Relaxed structures: P-3m1 MgCl2(0001) on Pn-3m SiC2N4(111)

7 cells of MgCl2(0001) on 1 of SiC2N4(111), with [1-540] along [10-1]; the film is strained by −1.8% and −1.8% in the plane and +2.7% along its normal. The learned potential PET-MAD placed the film on the substrate, for up to three pairs of terminations. DFT then relaxed up to 6 Å on each side of the interface, with the rest of the substrate held and the rest of the film rigid, and the same atoms of each slab alone.

The interface (20 C, 56 Cl, 28 Mg, 40 N and 10 Si atoms), relaxed in r2SCAN+rVV10:
154
Lattice="9.3895 0 0 -4.6948 8.1316 0 0 0 53.76" pbc="T T F"
N 8.855 0.623 6.884
C 9.133 0.301 8.005
N -1.082 3.932 8.07
N 6.016 3.112 8.196
C 7.15 3.517 8.162
N 1.472 5.182 8.26
Si -0.161 5.287 8.288
N -0.875 6.764 8.288
N 3.306 3.602 8.411
C 2.371 4.34 8.362
C -0.584 7.964 8.405
N 4.302 0.99 8.508
Si 4.575 2.593 8.972
N -4.641 8.079 9.172
N 4.727 2.706 10.61
Si -4.692 8.13 10.796
N -3.329 7.33 11.436
N 3.333 7.343 11.442
N 0.006 1.569 11.467
C 0 2.711 11.826
C 4.695 2.711 11.826
C -2.347 6.776 11.826
C 2.347 6.776 11.826
N 0 3.844 12.227
N -1.366 6.21 12.227
N 1.366 6.21 12.227
Si 0 5.421 12.785
N 4.695 2.711 13.028
N 0 5.421 14.458
Si 4.695 2.711 14.701
N 3.329 1.922 15.259
N 6.061 1.922 15.259
N 4.695 4.288 15.259
C 2.347 1.355 15.66
C 7.042 1.355 15.66
C 0 5.421 15.66
C 4.695 5.421 15.66
N 1.366 0.789 16.06
N 8.024 0.789 16.06
N 4.695 6.554 16.06
Si 0 0 16.618
N 0 5.421 16.862
N 0 0 18.291
Si 0 5.421 18.535
N -1.366 4.632 19.092
N 1.366 4.632 19.092
N 0 6.998 19.092
C 0 0 19.493
C 4.695 0 19.493
C -2.347 4.066 19.493
C 2.347 4.066 19.493
N 6.045 3.495 19.836
N 4.68 1.138 19.872
N 3.309 3.493 19.923
Si 4.693 2.714 20.475
N 4.669 8.118 20.698
N 4.734 2.729 22.15
Si 0.368 0.045 22.315
N -2.986 7.21 22.643
N 0.74 1.619 22.781
C 5.737 2.537 22.859
C -2.036 6.595 23.022
C 0.758 2.776 23.069
N 3.756 7.604 23.221
C 2.684 7.084 23.342
N 0.852 3.947 23.364
N -1.095 5.923 23.38
N 1.582 6.614 23.515
N 6.688 2.357 23.561
Si 0.427 5.472 23.827
Mg 6.978 2.31 25.47
Cl 0.308 5.366 26.012
Cl -0.194 1.84 26.137
Cl 5.566 0.562 26.232
Cl 6.24 4.462 26.152
Cl 2.97 3.071 26.294
Cl 3.616 6.563 26.412
Cl -2.396 7.722 26.39
Mg 3.693 1.182 27.78
Mg 0.975 3.361 27.755
Mg 4.316 4.554 27.791
Mg -1.83 5.78 27.802
Mg -4.437 8.107 27.831
Mg 1.787 7.139 27.956
Cl -1.008 3.884 28.897
Cl 1.658 1.506 29.142
Cl 4.99 2.683 29.064
Cl 2.237 5.009 29.062
Cl -0.357 7.295 29.07
Cl 7.768 0.466 29.196
Cl 5.621 6.142 29.177
Cl 5.674 0.754 32.218
Cl -0.362 1.916 32.218
Cl 2.991 3.078 32.218
Cl 6.344 4.239 32.218
Cl 0.308 5.401 32.218
Cl 3.662 6.562 32.218
Cl -2.374 7.724 32.218
Mg 3.662 1.142 33.612
Mg 7.015 2.304 33.612
Mg 0.979 3.466 33.612
Mg 4.332 4.627 33.612
Mg -1.704 5.789 33.612
Mg 1.649 6.95 33.612
Mg -4.387 8.112 33.612
Cl 7.685 0.368 35.007
Cl 1.649 1.529 35.007
Cl 5.002 2.691 35.007
Cl -1.034 3.853 35.007
Cl 2.319 5.014 35.007
Cl 5.673 6.176 35.007
Cl -0.364 7.338 35.007
Cl 5.674 0.754 38.218
Cl -0.362 1.916 38.218
Cl 2.991 3.078 38.218
Cl 6.344 4.239 38.218
Cl 0.308 5.401 38.218
Cl 3.662 6.562 38.218
Cl -2.374 7.724 38.218
Mg 3.662 1.142 39.613
Mg 7.015 2.304 39.613
Mg 0.979 3.466 39.613
Mg 4.332 4.627 39.613
Mg -1.704 5.789 39.613
Mg 1.649 6.95 39.613
Mg -4.387 8.112 39.613
Cl 7.685 0.368 41.008
Cl 1.649 1.529 41.008
Cl 5.002 2.691 41.008
Cl -1.034 3.853 41.008
Cl 2.319 5.014 41.008
Cl 5.673 6.176 41.008
Cl -0.364 7.338 41.008
Cl 5.678 0.752 44.116
Cl -0.358 1.914 44.116
Cl 2.995 3.076 44.116
Cl 6.349 4.237 44.116
Cl 0.313 5.399 44.116
Cl 3.666 6.561 44.116
Cl -2.37 7.722 44.116
Mg 3.665 1.141 45.503
Mg 7.018 2.303 45.503
Mg 0.982 3.464 45.503
Mg 4.336 4.626 45.503
Mg -1.701 5.787 45.503
Mg 1.653 6.949 45.503
Mg -4.383 8.111 45.503
Cl 7.691 0.367 46.903
Cl 1.655 1.528 46.903
Cl 5.008 2.69 46.903
Cl -1.028 3.852 46.903
Cl 2.325 5.013 46.903
Cl 5.679 6.175 46.903
Cl -0.357 7.337 46.903

The strained slab of P-3m1 MgCl2(0001) alone (56 Cl and 28 Mg atoms), relaxed in r2SCAN+rVV10:
84
Lattice="9.3895 0 0 -4.6948 8.1316 0 0 0 33.6" pbc="T T F"
Cl 5.665 0.751 6.514
Cl -0.371 1.914 6.515
Cl 2.983 3.075 6.515
Cl 6.337 4.236 6.516
Cl 0.301 5.398 6.515
Cl 3.653 6.561 6.514
Cl -2.381 7.723 6.516
Mg 3.654 1.141 7.915
Mg 7.006 2.302 7.915
Mg 0.971 3.464 7.915
Mg 4.324 4.627 7.914
Mg -1.711 5.788 7.915
Mg 1.641 6.949 7.915
Mg -4.395 8.111 7.915
Cl 7.679 0.365 9.306
Cl 1.643 1.527 9.305
Cl 4.995 2.691 9.304
Cl -1.04 3.849 9.304
Cl 2.313 5.011 9.305
Cl 5.667 6.174 9.304
Cl -0.37 7.336 9.305
Cl 5.671 0.754 12.401
Cl -0.365 1.915 12.401
Cl 2.988 3.077 12.401
Cl 6.342 4.239 12.401
Cl 0.306 5.4 12.401
Cl 3.659 6.562 12.401
Cl -2.377 7.723 12.401
Mg 3.659 1.142 13.795
Mg 7.012 2.303 13.795
Mg 0.976 3.465 13.795
Mg 4.329 4.627 13.795
Mg -1.707 5.788 13.795
Mg 1.647 6.95 13.795
Mg -4.389 8.111 13.795
Cl 7.682 0.367 15.19
Cl 1.646 1.528 15.19
Cl 4.999 2.69 15.19
Cl -1.037 3.852 15.19
Cl 2.316 5.013 15.19
Cl 5.67 6.175 15.19
Cl -0.366 7.337 15.19
Cl 5.671 0.754 18.402
Cl -0.365 1.915 18.402
Cl 2.988 3.077 18.402
Cl 6.342 4.239 18.402
Cl 0.306 5.4 18.402
Cl 3.659 6.562 18.402
Cl -2.377 7.723 18.402
Mg 3.659 1.142 19.796
Mg 7.012 2.303 19.796
Mg 0.976 3.465 19.796
Mg 4.329 4.627 19.796
Mg -1.707 5.788 19.796
Mg 1.647 6.95 19.796
Mg -4.389 8.111 19.796
Cl 7.682 0.367 21.191
Cl 1.646 1.528 21.191
Cl 4.999 2.69 21.191
Cl -1.037 3.852 21.191
Cl 2.316 5.013 21.191
Cl 5.67 6.175 21.191
Cl -0.366 7.337 21.191
Cl 5.676 0.752 24.299
Cl -0.361 1.913 24.299
Cl 2.993 3.075 24.299
Cl 6.346 4.237 24.299
Cl 0.31 5.398 24.299
Cl 3.663 6.56 24.299
Cl -2.373 7.722 24.299
Mg 3.662 1.14 25.686
Mg 7.016 2.302 25.686
Mg 0.979 3.463 25.686
Mg 4.333 4.625 25.686
Mg -1.703 5.787 25.686
Mg 1.65 6.948 25.686
Mg -4.386 8.11 25.686
Cl 7.688 0.366 27.086
Cl 1.652 1.528 27.086
Cl 5.005 2.689 27.086
Cl -1.031 3.851 27.086
Cl 2.323 5.013 27.086
Cl 5.676 6.174 27.086
Cl -0.36 7.336 27.086
